Relaxed surfaces of Dy3Co11B4 (P6/mmm)

Miller indices refer to the conventional cell with roughly a = 5.0 Å, c = 9.8 Å. A slab's termination, or an adsorbate's site, needn't be the most stable one. Unless it was free, the lattice is the bulk crystal's, which may come from another functional.

A (0001) slab (4 B, 11 Co and 3 Dy atoms, net moment 9.2 μB), relaxed in RPBE with the first 9 atoms held:
18
Lattice="5.0768 0 0 -2.5384 4.3967 0 0 0 23.1411" pbc="T T F"
Dy 0 0 6.43
Co 2.538 1.466 6.463
Co 0 2.931 6.463
Co 2.538 0 8.387
Co -1.269 2.198 8.387
Co 1.269 2.198 8.387
Dy 0 0 9.768
B 2.538 1.466 9.847
B 0 2.931 9.847
Co 2.538 0 11.295
Co -1.269 2.198 11.295
Co 1.269 2.198 11.295
B 2.538 1.466 12.778
B 0 2.931 12.778
Dy 0 0 12.951
Co 2.538 0 14.146
Co -1.269 2.198 14.146
Co 1.269 2.198 14.146

A (0001) slab with N added as an adsorbate (4 B, 11 Co, 3 Dy and 1 N atoms, net moment 7.4 μB), relaxed in RPBE with the first 12 atoms held:
19
Lattice="5.0768 0 0 -2.5384 4.3967 0 0 0 23.1411" pbc="T T F"
Co 2.538 0 6.477
Co -1.269 2.198 6.477
Co 1.269 2.198 6.477
Dy 0 0 7.677
B 2.538 1.466 7.846
B 0 2.931 7.846
Co 2.538 0 9.326
Co -1.269 2.198 9.326
Co 1.269 2.198 9.326
B 2.538 1.466 10.794
B 0 2.931 10.794
Dy 0 0 10.873
Co 2.538 0 12.227
Co -1.269 2.198 12.228
Co 1.269 2.198 12.176
Co 2.644 1.402 14.179
Co -0.106 2.995 14.179
Dy 0 0 14.346
N 1.269 2.198 14.866

A (0001) slab (4 B, 11 Co and 3 Dy atoms, net moment 9.2 μB), relaxed in RPBE with the first 12 atoms held:
18
Lattice="5.0768 0 0 -2.5384 4.3967 0 0 0 23.1411" pbc="T T F"
Co 2.538 0 6.477
Co -1.269 2.198 6.477
Co 1.269 2.198 6.477
Dy 0 0 7.677
B 2.538 1.466 7.846
B 0 2.931 7.846
Co 2.538 0 9.326
Co -1.269 2.198 9.326
Co 1.269 2.198 9.326
B 2.538 1.466 10.794
B 0 2.931 10.794
Dy 0 0 10.873
Co 2.538 0 12.253
Co -1.269 2.198 12.253
Co 1.269 2.198 12.254
Dy 0 0 14.221
Co 2.539 1.465 14.179
Co -0.001 2.932 14.179
